Relaxed structures from a DFT study of the ligand transfer F* + BCl3 → Cl* + BFCl2, which hands Cl to a top Mg atom (originally bonded to 5 F) on MgF2(110)

They can include metastable forms and reference structures, such as a clean host or a free molecule. Learned potentials proposed many of the starting structures, and made any amorphous part.

A slab (96 F and 48 Mg atoms), relaxed in r2SCAN+rVV10 with the first 40 atoms held:
144
Lattice="13.0206 0 0 6.5103 12.1487 0 0 0 25" pbc="T T F"
F 0.002 -0.001 6
F 6.512 -0.001 6
F 6.512 3.036 6
F 13.023 3.036 6
F 6.512 6.074 6
F 13.022 6.073 6
F 6.512 9.111 6
F 13.022 9.111 6
Mg 6.51 1.518 7.135
Mg 13.02 1.518 7.135
Mg 6.51 4.555 7.135
Mg 13.02 4.555 7.135
Mg 6.51 7.592 7.135
Mg 13.02 7.592 7.135
Mg 6.51 10.629 7.135
Mg 13.02 10.629 7.135
F 2.028 1.517 7.167
F 4.482 1.518 7.162
F 8.538 1.517 7.167
F 10.992 1.518 7.162
F 4.481 4.555 7.162
F 8.538 4.554 7.167
F 10.992 4.554 7.162
F 15.048 4.555 7.167
F 4.481 7.592 7.162
F 8.538 7.591 7.167
F 10.992 7.591 7.162
F 15.048 7.592 7.167
F 8.538 10.629 7.167
F 10.992 10.629 7.162
F 15.048 10.629 7.167
F 17.503 10.629 7.162
Mg 3.255 -0.001 7.346
Mg 9.765 -0.001 7.346
Mg 3.255 3.036 7.346
Mg 9.765 3.036 7.346
Mg 3.255 6.074 7.346
Mg 9.765 6.073 7.346
Mg 9.765 9.11 7.346
Mg 16.275 9.111 7.346
F -0.002 -0.001 8.55
F 6.508 -0.001 8.551
F 6.508 3.036 8.551
F 13.019 3.037 8.551
F 6.508 6.074 8.551
F 13.018 6.074 8.551
F 6.508 9.111 8.551
F 13.019 9.111 8.551
F 3.257 -0.001 9.259
F 9.767 -0.001 9.259
F 3.257 3.036 9.259
F 9.767 3.036 9.259
F 3.257 6.074 9.259
F 9.767 6.073 9.259
F 9.767 9.11 9.259
F 16.278 9.111 9.259
Mg 0 -0.001 10.534
Mg 6.51 -0.001 10.534
F 1.299 1.518 10.532
Mg 3.256 1.518 10.533
F 5.212 1.518 10.536
F 7.809 1.518 10.532
Mg 9.766 1.518 10.533
F 11.722 1.518 10.535
Mg 6.511 3.037 10.534
Mg 13.021 3.037 10.534
Mg 3.256 4.555 10.533
F 5.212 4.555 10.536
F 7.81 4.555 10.532
Mg 9.766 4.555 10.533
F 11.722 4.555 10.535
F 14.32 4.555 10.532
Mg 6.511 6.074 10.534
Mg 13.021 6.074 10.534
F 5.212 7.592 10.536
F 7.809 7.592 10.532
Mg 9.766 7.592 10.533
F 11.722 7.592 10.536
F 14.32 7.592 10.532
Mg 16.276 7.592 10.533
Mg 6.511 9.111 10.534
Mg 13.021 9.111 10.534
F 7.81 10.629 10.532
Mg 9.766 10.629 10.533
F 11.722 10.629 10.536
F 14.32 10.629 10.532
Mg 16.276 10.63 10.534
F 18.233 10.629 10.535
F 3.254 -0.001 11.807
F 9.765 -0.001 11.807
F 3.254 3.036 11.807
F 9.765 3.036 11.807
F 3.254 6.074 11.807
F 9.764 6.073 11.807
F 9.765 9.111 11.807
F 16.275 9.111 11.808
F 0.003 0 12.517
F 6.513 -0.001 12.518
F 6.514 3.036 12.517
F 13.024 3.036 12.517
F 6.513 6.073 12.517
F 13.023 6.073 12.518
F 6.514 9.111 12.517
F 13.024 9.111 12.517
Mg 3.257 -0.001 13.72
Mg 9.767 0 13.72
Mg 3.255 3.037 13.72
Mg 9.766 3.036 13.72
Mg 3.257 6.074 13.72
Mg 9.767 6.074 13.72
Mg 9.767 9.111 13.72
Mg 16.277 9.111 13.72
F 2.03 1.517 13.904
F 4.484 1.518 13.9
Mg 6.511 1.518 13.933
F 8.54 1.517 13.904
F 10.994 1.518 13.9
Mg 13.022 1.517 13.933
F 4.484 4.555 13.9
Mg 6.512 4.555 13.933
F 8.54 4.555 13.903
F 10.994 4.555 13.9
Mg 13.022 4.555 13.933
F 15.05 4.555 13.903
F 4.484 7.592 13.9
Mg 6.512 7.592 13.933
F 8.54 7.592 13.904
F 10.994 7.592 13.899
Mg 13.022 7.592 13.934
F 15.05 7.592 13.904
Mg 6.512 10.629 13.933
F 8.54 10.629 13.903
F 10.994 10.629 13.9
Mg 13.022 10.629 13.933
F 15.05 10.63 13.903
F 17.504 10.629 13.9
F 6.509 -0.001 15.068
F 6.511 3.036 15.068
F 13.021 3.036 15.067
F 6.51 6.074 15.068
F 13.02 6.074 15.068
F 6.511 9.111 15.068
F 13.021 9.111 15.068
F 6.51 12.147 15.068

A slab (1 B, 3 Cl, 96 F and 48 Mg atoms), relaxed in r2SCAN+rVV10 with the first 40 atoms held:
148
Lattice="13.0206 0 0 6.5103 12.1487 0 0 0 25" pbc="T T F"
F 0.002 -0.001 6
F 6.512 -0.001 6
F 6.512 3.036 6
F 13.023 3.036 6
F 6.512 6.074 6
F 13.022 6.073 6
F 6.512 9.111 6
F 13.022 9.111 6
Mg 6.51 1.518 7.135
Mg 13.02 1.518 7.135
Mg 6.51 4.555 7.135
Mg 13.02 4.555 7.135
Mg 6.51 7.592 7.135
Mg 13.02 7.592 7.135
Mg 6.51 10.629 7.135
Mg 13.02 10.629 7.135
F 2.028 1.517 7.167
F 4.482 1.518 7.162
F 8.538 1.517 7.167
F 10.992 1.518 7.162
F 4.481 4.555 7.162
F 8.538 4.554 7.167
F 10.992 4.554 7.162
F 15.048 4.555 7.167
F 4.481 7.592 7.162
F 8.538 7.591 7.167
F 10.992 7.591 7.162
F 15.048 7.592 7.167
F 8.538 10.629 7.167
F 10.992 10.629 7.162
F 15.048 10.629 7.167
F 17.503 10.629 7.162
Mg 3.255 -0.001 7.346
Mg 9.765 -0.001 7.346
Mg 3.255 3.036 7.346
Mg 9.765 3.036 7.346
Mg 3.255 6.074 7.346
Mg 9.765 6.073 7.346
Mg 9.765 9.11 7.346
Mg 16.275 9.111 7.346
F 6.511 -0.001 8.549
F 13.02 0.006 8.543
F 6.512 3.036 8.549
F 6.511 6.072 8.547
F 13.018 6.066 8.542
F 6.514 9.112 8.543
F 13.025 9.112 8.546
F 13.022 3.037 8.558
F 3.24 0.011 9.263
F 9.771 0.003 9.261
F 3.235 3.038 9.273
F 9.769 3.036 9.261
F 9.771 6.07 9.262
F 16.257 6.055 9.26
F 9.758 9.11 9.258
F 16.269 9.117 9.254
Mg 6.504 0.003 10.533
F 5.21 1.518 10.526
F 7.81 1.517 10.534
Mg 9.762 1.519 10.535
F 11.723 1.523 10.543
Mg 6.505 3.035 10.533
Mg 13.016 3.035 10.541
F 5.209 4.55 10.529
F 11.722 4.545 10.544
F 7.809 4.555 10.533
Mg 9.761 4.555 10.535
Mg 6.501 6.069 10.529
Mg 13.01 6.084 10.505
F 5.211 7.593 10.506
F 7.81 7.583 10.529
Mg 9.763 7.591 10.537
F 11.716 7.604 10.502
F 14.312 7.595 10.526
Mg 16.274 7.593 10.517
Mg 6.51 9.102 10.52
Mg 13.019 9.119 10.526
F 7.805 10.624 10.525
Mg 9.764 10.63 10.53
F 11.719 10.632 10.517
F 14.319 10.638 10.536
Mg 16.275 10.633 10.538
F 18.23 10.622 10.512
Mg 6.507 12.138 10.505
F 1.285 1.523 10.573
Mg 3.254 1.524 10.566
Mg 3.25 4.544 10.578
F 14.301 4.551 10.583
F 9.788 0.009 11.819
F 9.775 3.037 11.815
F 3.276 6.104 11.792
F 9.789 6.067 11.819
F 9.766 9.109 11.809
F 16.273 9.11 11.796
F 9.768 12.131 11.81
F 3.264 3.02 11.853
F 6.494 0.001 12.514
F 6.524 3.032 12.51
F 6.505 6.074 12.506
F 12.928 6.119 12.472
F 6.502 9.089 12.5
F 13.002 9.127 12.508
F 19.492 12.116 12.473
F 12.947 3.021 12.608
F 14.973 4.595 13.637
Mg 3.252 0 13.727
Mg 9.717 3.037 13.726
Mg 9.771 6.074 13.737
Mg 16.258 6.073 13.709
Mg 9.747 9.114 13.725
Mg 16.254 9.104 13.709
Mg 16.29 12.146 13.737
Mg 13.014 1.432 13.843
F 1.971 1.483 13.822
Mg 3.224 3.05 13.835
F 4.472 4.58 13.847
Mg 13.015 4.632 13.811
F 4.463 1.51 13.897
Mg 6.485 1.519 13.932
F 8.537 1.5 13.893
Mg 6.487 4.554 13.921
F 8.537 4.57 13.887
F 4.465 7.593 13.906
Mg 6.497 7.57 13.929
F 8.532 7.585 13.888
F 10.984 7.599 13.925
Mg 13.008 7.629 13.916
F 15.025 7.594 13.857
Mg 6.493 10.577 13.897
F 8.517 10.634 13.887
F 10.979 10.623 13.913
Mg 13.012 10.645 13.935
F 15.043 10.637 13.891
F 17.492 10.606 13.873
F 11.005 1.566 13.96
F 11.009 4.516 13.965
F 13.04 6.076 15.001
F 19.425 12.109 14.993
F 6.507 0.006 15.068
F 6.526 3.041 15.053
F 6.513 6.061 15.063
F 6.513 9.089 15.057
F 13.029 9.125 15.065
F 13.287 3.04 15.232
Cl 2.772 3.479 16.268
B 13.938 3.069 16.62
Cl 0.822 1.439 17.346
Cl 13.163 4.378 17.557

A slab (1 B, 3 Cl, 96 F and 48 Mg atoms), relaxed in r2SCAN+rVV10 with the first 40 atoms held:
148
Lattice="13.0206 0 0 6.5103 12.1487 0 0 0 25" pbc="T T F"
F 0.002 -0.001 6
F 6.512 -0.001 6
F 6.512 3.036 6
F 13.023 3.036 6
F 6.512 6.074 6
F 13.022 6.073 6
F 6.512 9.111 6
F 13.022 9.111 6
Mg 6.51 1.518 7.135
Mg 13.02 1.518 7.135
Mg 6.51 4.555 7.135
Mg 13.02 4.555 7.135
Mg 6.51 7.592 7.135
Mg 13.02 7.592 7.135
Mg 6.51 10.629 7.135
Mg 13.02 10.629 7.135
F 2.028 1.517 7.167
F 4.482 1.518 7.162
F 8.538 1.517 7.167
F 10.992 1.518 7.162
F 4.481 4.555 7.162
F 8.538 4.554 7.167
F 10.992 4.554 7.162
F 15.048 4.555 7.167
F 4.481 7.592 7.162
F 8.538 7.591 7.167
F 10.992 7.591 7.162
F 15.048 7.592 7.167
F 8.538 10.629 7.167
F 10.992 10.629 7.162
F 15.048 10.629 7.167
F 17.503 10.629 7.162
Mg 3.255 -0.001 7.346
Mg 9.765 -0.001 7.346
Mg 3.255 3.036 7.346
Mg 9.765 3.036 7.346
Mg 3.255 6.074 7.346
Mg 9.765 6.073 7.346
Mg 9.765 9.11 7.346
Mg 16.275 9.111 7.346
F 13.02 3.037 8.549
F 13.019 6.073 8.549
F 0 -0.001 8.55
F 6.509 -0.001 8.55
F 6.509 3.037 8.551
F 6.509 6.074 8.551
F 6.51 9.111 8.55
F 13.02 9.111 8.55
F 3.254 0.002 9.257
F 9.764 0.001 9.257
F 3.253 3.042 9.264
F 9.765 3.036 9.258
F 3.253 6.068 9.264
F 9.765 6.073 9.258
F 9.764 9.109 9.257
F 16.275 9.108 9.257
Mg -0.002 -0.001 10.533
Mg 6.508 -0.001 10.534
F 1.295 1.517 10.538
Mg 3.254 1.521 10.538
F 5.213 1.517 10.534
F 7.81 1.516 10.533
Mg 9.764 1.518 10.531
F 11.719 1.517 10.526
Mg 6.51 3.036 10.534
Mg 13.019 3.035 10.528
F 5.214 4.555 10.543
F 7.81 4.555 10.533
Mg 9.764 4.555 10.53
F 11.72 4.555 10.527
F 14.315 4.555 10.548
Mg 6.509 6.074 10.534
Mg 13.018 6.075 10.528
F 5.213 7.593 10.534
F 7.81 7.594 10.533
Mg 9.764 7.591 10.531
F 11.719 7.594 10.527
F 14.316 7.593 10.538
Mg 16.275 7.589 10.538
Mg 6.509 9.111 10.534
Mg 13.019 9.112 10.534
F 7.808 10.629 10.535
Mg 9.765 10.627 10.526
F 11.721 10.628 10.529
F 14.319 10.63 10.535
Mg 16.276 10.632 10.526
F 18.232 10.63 10.529
Mg 3.255 4.555 10.561
F 9.769 0.002 11.807
F 3.257 3.024 11.82
F 9.767 3.037 11.808
F 9.768 6.072 11.808
F 16.279 6.087 11.82
F 9.769 9.108 11.807
F 16.28 9.122 11.797
F 9.77 12.137 11.796
F 6.529 3.028 12.517
F 12.984 3.03 12.511
F 6.529 6.082 12.517
F 12.984 6.08 12.512
F 6.511 9.115 12.52
F 13.004 9.114 12.519
F 13.019 12.143 12.52
F 19.514 12.146 12.519
Mg 9.767 0.003 13.719
Mg 9.757 3.037 13.718
Mg 9.758 6.073 13.718
Mg 9.766 9.107 13.718
Mg 16.272 9.116 13.703
Mg 9.763 12.142 13.702
Mg 3.256 3.035 13.754
F 4.495 4.555 13.828
F 15.029 4.555 13.826
Mg 3.258 6.075 13.753
F 2.017 1.499 13.854
F 4.483 1.497 13.896
Mg 6.504 1.515 13.931
F 8.537 1.516 13.907
F 10.992 1.526 13.923
Mg 13.024 1.52 13.928
Mg 6.5 4.555 13.923
F 8.534 4.555 13.909
F 10.988 4.555 13.92
Mg 13.014 4.555 13.888
F 4.483 7.613 13.897
Mg 6.505 7.594 13.931
F 8.537 7.592 13.907
F 10.992 7.584 13.923
Mg 13.023 7.589 13.929
F 15.038 7.61 13.854
Mg 6.509 10.631 13.936
F 8.536 10.625 13.9
F 10.991 10.624 13.911
Mg 13.019 10.627 13.935
F 15.047 10.634 13.9
F 17.501 10.633 13.911
F 0.004 0.005 15.073
F 6.497 3.037 15.068
F 13.06 3.055 15.063
F 6.496 6.073 15.068
F 13.059 6.055 15.064
F 6.513 9.112 15.074
F 13.026 9.104 15.073
F 13.022 12.147 15.074
Cl 3.137 3.043 16.477
Cl 16.156 6.066 16.479
B 15.392 4.554 16.963
Cl 14.031 4.553 17.996

A slab (1 B, 3 Cl, 96 F and 48 Mg atoms), relaxed in r2SCAN+rVV10 with the first 40 atoms held:
148
Lattice="13.0206 0 0 6.5103 12.1487 0 0 0 25" pbc="T T F"
F 0.002 -0.001 6
F 6.512 -0.001 6
F 6.512 3.036 6
F 13.023 3.036 6
F 6.512 6.074 6
F 13.022 6.073 6
F 6.512 9.111 6
F 13.022 9.111 6
Mg 6.51 1.518 7.135
Mg 13.02 1.518 7.135
Mg 6.51 4.555 7.135
Mg 13.02 4.555 7.135
Mg 6.51 7.592 7.135
Mg 13.02 7.592 7.135
Mg 6.51 10.629 7.135
Mg 13.02 10.629 7.135
F 2.028 1.517 7.167
F 4.482 1.518 7.162
F 8.538 1.517 7.167
F 10.992 1.518 7.162
F 4.481 4.555 7.162
F 8.538 4.554 7.167
F 10.992 4.554 7.162
F 15.048 4.555 7.167
F 4.481 7.592 7.162
F 8.538 7.591 7.167
F 10.992 7.591 7.162
F 15.048 7.592 7.167
F 8.538 10.629 7.167
F 10.992 10.629 7.162
F 15.048 10.629 7.167
F 17.503 10.629 7.162
Mg 3.255 -0.001 7.346
Mg 9.765 -0.001 7.346
Mg 3.255 3.036 7.346
Mg 9.765 3.036 7.346
Mg 3.255 6.074 7.346
Mg 9.765 6.073 7.346
Mg 9.765 9.11 7.346
Mg 16.275 9.111 7.346
F 13.019 0 8.549
F 13.018 6.073 8.549
F 6.509 9.111 8.55
F 13.019 9.11 8.55
F 6.508 -0.001 8.55
F 6.508 3.036 8.551
F 13.019 3.036 8.55
F 6.508 6.073 8.55
F 3.255 0.006 9.26
F 3.254 3.036 9.266
F 9.767 3.036 9.258
F 3.255 6.066 9.259
F 9.768 6.074 9.259
F 9.766 9.108 9.258
F 16.276 9.113 9.257
F 16.278 12.147 9.259
Mg 6.509 -0.001 10.533
F 1.295 1.518 10.542
F 5.213 1.519 10.541
F 7.811 1.516 10.529
Mg 9.765 1.517 10.53
F 11.721 1.517 10.531
Mg 6.511 3.036 10.534
Mg 13.019 3.036 10.531
F 5.213 4.553 10.542
F 7.81 4.557 10.529
Mg 9.765 4.555 10.53
F 11.72 4.555 10.531
F 14.315 4.555 10.543
Mg 6.509 6.073 10.532
Mg 13.019 6.075 10.529
F 5.212 7.594 10.531
F 7.81 7.591 10.531
Mg 9.766 7.591 10.534
F 11.721 7.594 10.532
F 14.318 7.593 10.53
Mg 16.276 7.593 10.524
Mg 6.511 9.109 10.532
Mg 13.021 9.112 10.533
F 7.808 10.628 10.53
Mg 9.765 10.628 10.525
F 11.723 10.627 10.532
F 14.32 10.63 10.532
Mg 16.276 10.63 10.534
F 18.232 10.627 10.532
Mg 6.509 12.146 10.528
Mg 3.255 1.523 10.553
Mg 3.254 4.549 10.553
F 9.77 0.003 11.811
F 3.247 3.035 11.834
F 9.765 3.036 11.807
F 9.771 6.07 11.811
F 16.277 6.09 11.798
F 9.763 9.11 11.806
F 16.273 9.111 11.805
F 9.766 12.133 11.8
F 6.542 3.036 12.514
F 12.989 3.035 12.52
F 6.523 6.081 12.515
F 13 6.08 12.512
F 6.514 9.11 12.517
F 13.024 9.111 12.519
F 13.031 12.141 12.516
F 19.514 12.141 12.511
Mg 9.772 0.002 13.724
Mg 9.751 3.036 13.716
Mg 3.263 6.076 13.708
Mg 9.772 6.071 13.724
Mg 9.76 9.11 13.717
Mg 16.27 9.111 13.716
Mg 9.774 12.145 13.711
F 4.491 1.504 13.849
Mg 3.245 3.036 13.782
F 4.491 4.569 13.843
F 15.035 4.583 13.843
F 2.015 1.489 13.856
Mg 6.503 1.517 13.925
F 8.538 1.514 13.912
F 10.996 1.534 13.923
Mg 13.026 1.51 13.907
F 10.996 4.539 13.925
Mg 6.504 4.556 13.922
F 8.538 4.558 13.911
Mg 13.027 4.561 13.905
F 4.483 7.6 13.901
Mg 6.511 7.591 13.934
F 8.54 7.588 13.908
F 10.992 7.594 13.906
Mg 13.02 7.595 13.931
F 15.047 7.59 13.903
Mg 6.509 10.625 13.927
F 8.537 10.631 13.905
F 10.994 10.621 13.903
Mg 13.021 10.63 13.935
F 15.051 10.634 13.908
F 17.502 10.626 13.901
F 6.504 0.002 15.068
F 12.993 0.001 15.059
F 6.48 3.038 15.063
F 13.129 3.037 15.069
F 6.503 6.07 15.067
F 13.002 6.068 15.062
F 6.515 9.111 15.07
F 13.026 9.109 15.072
Cl 3.333 3.097 16.44
B 1.714 3.026 17.218
Cl 1.09 1.475 17.631
Cl 14.014 4.51 17.714

A slab (1 Cl, 95 F and 48 Mg atoms), relaxed in r2SCAN+rVV10 with the first 40 atoms held:
144
Lattice="13.0206 0 0 6.5103 12.1487 0 0 0 25" pbc="T T F"
F 0.002 -0.001 6
F 6.512 -0.001 6
F 6.512 3.036 6
F 13.023 3.036 6
F 6.512 6.074 6
F 13.022 6.073 6
F 6.512 9.111 6
F 13.022 9.111 6
Mg 6.51 1.518 7.135
Mg 13.02 1.518 7.135
Mg 6.51 4.555 7.135
Mg 13.02 4.555 7.135
Mg 6.51 7.592 7.135
Mg 13.02 7.592 7.135
Mg 6.51 10.629 7.135
Mg 13.02 10.629 7.135
F 2.028 1.517 7.167
F 4.482 1.518 7.162
F 8.538 1.517 7.167
F 10.992 1.518 7.162
F 4.481 4.555 7.162
F 8.538 4.554 7.167
F 10.992 4.554 7.162
F 15.048 4.555 7.167
F 4.481 7.592 7.162
F 8.538 7.591 7.167
F 10.992 7.591 7.162
F 15.048 7.592 7.167
F 8.538 10.629 7.167
F 10.992 10.629 7.162
F 15.048 10.629 7.167
F 17.503 10.629 7.162
Mg 3.255 -0.001 7.346
Mg 9.765 -0.001 7.346
Mg 3.255 3.036 7.346
Mg 9.765 3.036 7.346
Mg 3.255 6.074 7.346
Mg 9.765 6.073 7.346
Mg 9.765 9.11 7.346
Mg 16.275 9.111 7.346
F 13.018 0 8.548
F 13.018 3.036 8.549
F 13.018 6.073 8.548
F 6.507 9.11 8.546
F 13.017 9.111 8.547
F 6.508 0.003 8.551
F 6.507 3.036 8.566
F 6.508 6.069 8.551
F 3.268 0.003 9.258
F 9.762 0.003 9.259
F 3.268 3.036 9.261
F 9.762 3.036 9.261
F 3.268 6.069 9.259
F 9.762 6.069 9.259
F 9.77 9.111 9.256
F 16.281 9.111 9.256
Mg 0.003 0.002 10.531
F 1.301 1.52 10.524
Mg 3.257 1.519 10.538
Mg 9.767 1.519 10.538
F 11.723 1.519 10.533
Mg 13.023 3.036 10.533
Mg 3.257 4.554 10.539
Mg 9.767 4.554 10.538
F 11.723 4.554 10.533
F 14.322 4.553 10.524
Mg 6.513 6.077 10.53
Mg 13.024 6.071 10.531
F 5.214 7.594 10.532
F 7.811 7.595 10.523
Mg 9.767 7.592 10.53
F 11.724 7.588 10.529
F 14.321 7.59 10.52
Mg 16.277 7.592 10.53
Mg 6.512 9.115 10.526
Mg 13.023 9.107 10.526
F 7.811 10.632 10.52
Mg 9.767 10.629 10.53
F 11.724 10.627 10.532
F 14.321 10.626 10.523
Mg 16.278 10.629 10.53
F 18.234 10.633 10.529
Mg 13.024 12.144 10.53
F 5.217 1.521 10.565
F 7.807 1.523 10.556
Mg 6.512 3.036 10.568
F 7.807 4.55 10.556
F 5.217 4.551 10.565
F 3.248 3.036 11.812
F 9.771 3.036 11.812
F 9.769 6.077 11.804
F 16.264 6.077 11.803
F 9.765 9.11 11.801
F 16.276 9.111 11.801
F 9.754 12.144 11.803
F 16.28 12.145 11.804
F 0.012 0.008 12.514
F 13.029 3.036 12.517
F 6.524 6.096 12.507
F 13.033 6.064 12.514
F 6.519 9.129 12.506
F 13.03 9.092 12.506
F 13.035 12.125 12.507
F 6.52 3.036 12.609
Mg 3.278 3.036 13.729
Mg 9.762 3.036 13.729
Mg 9.77 6.078 13.718
Mg 16.276 6.078 13.716
Mg 9.773 9.11 13.715
Mg 16.284 9.111 13.715
Mg 9.766 12.143 13.716
Mg 16.28 12.143 13.717
F 4.498 1.499 13.85
F 2.042 1.522 13.917
Mg 6.516 1.451 13.931
F 8.535 1.506 13.872
F 10.992 1.518 13.903
Mg 13.027 1.524 13.935
Mg 13.027 4.549 13.935
F 4.498 4.573 13.85
Mg 6.516 4.621 13.931
F 8.535 4.566 13.872
F 10.991 4.555 13.903
F 15.063 4.55 13.917
F 4.488 7.598 13.877
Mg 6.516 7.632 13.913
F 8.544 7.601 13.889
F 11 7.589 13.89
Mg 13.026 7.575 13.929
F 15.053 7.593 13.902
Mg 6.516 10.646 13.929
F 8.543 10.628 13.902
F 10.998 10.623 13.876
Mg 13.027 10.589 13.913
F 15.055 10.62 13.89
F 17.51 10.632 13.89
F 0.004 0.008 15.068
F 13.015 3.036 15.071
F 6.516 6.138 15.056
F 13.025 6.065 15.068
F 6.507 9.133 15.062
F 13.017 9.088 15.062
F 13.026 12.083 15.056
Cl 6.49 3.036 15.72
